Relaxed surfaces of Pt (Fm-3m)

Miller indices refer to the conventional cell with roughly a = 3.9 Å. A slab's termination, or an adsorbate's site, needn't be the most stable one. Unless it was free, the lattice is the bulk crystal's, which may come from another functional.

A (111) slab with O added as an adsorbate (OPt28), relaxed in RPBE with the first 14 atoms held:
29
Lattice="-1.4116 7.3351 0 -7.0582 2.445 0 0 0 21.1356" pbc="T T F"
Pt 0 0 5.855
Pt -4.235 2.445 5.855
Pt -1.412 2.445 5.855
Pt -5.647 4.89 5.855
Pt -2.823 4.89 5.855
Pt -7.058 7.335 5.855
Pt -4.235 7.335 5.855
Pt -2.823 1.63 8.177
Pt -7.058 4.075 8.177
Pt -4.235 4.075 8.177
Pt -1.412 4.075 8.177
Pt -5.647 6.52 8.177
Pt -2.823 6.52 8.177
Pt -7.058 8.965 8.177
Pt -1.411 5.705 10.43
Pt -1.408 0.818 10.459
Pt -5.605 3.25 10.483
Pt -2.828 3.262 10.459
Pt -7.087 5.674 10.483
Pt -4.247 5.745 10.483
Pt -5.646 8.145 10.459
Pt -2.816 4.9 12.747
Pt -7.07 7.335 12.747
Pt -8.464 9.769 12.747
Pt -4.321 2.485 12.846
Pt -1.334 2.5 12.846
Pt -5.646 4.889 12.788
Pt -4.227 7.239 12.846
O -2.823 1.629 13.957

A (111) slab with O added as an adsorbate (OPt28), relaxed in RPBE with the first 14 atoms held:
29
Lattice="-1.4116 7.3351 0 -7.0582 2.445 0 0 0 21.1356" pbc="T T F"
Pt 0 0 5.855
Pt -4.235 2.445 5.855
Pt -1.412 2.445 5.855
Pt -5.647 4.89 5.855
Pt -2.823 4.89 5.855
Pt -7.058 7.335 5.855
Pt -4.235 7.335 5.855
Pt -2.823 1.63 8.177
Pt -7.058 4.075 8.177
Pt -4.235 4.075 8.177
Pt -1.412 4.075 8.177
Pt -5.647 6.52 8.177
Pt -2.823 6.52 8.177
Pt -7.058 8.965 8.177
Pt -1.412 0.815 10.469
Pt -5.654 3.254 10.458
Pt -2.814 3.257 10.458
Pt -7.087 5.699 10.467
Pt -4.237 5.715 10.458
Pt -1.402 5.733 10.467
Pt -5.627 8.128 10.467
Pt -4.262 2.458 12.753
Pt -5.622 4.907 12.753
Pt -2.821 4.86 12.753
Pt -7.058 7.335 12.768
Pt -1.406 2.51 12.888
Pt -4.294 7.307 12.888
Pt -8.416 9.743 12.888
O -1.412 0.815 14.043
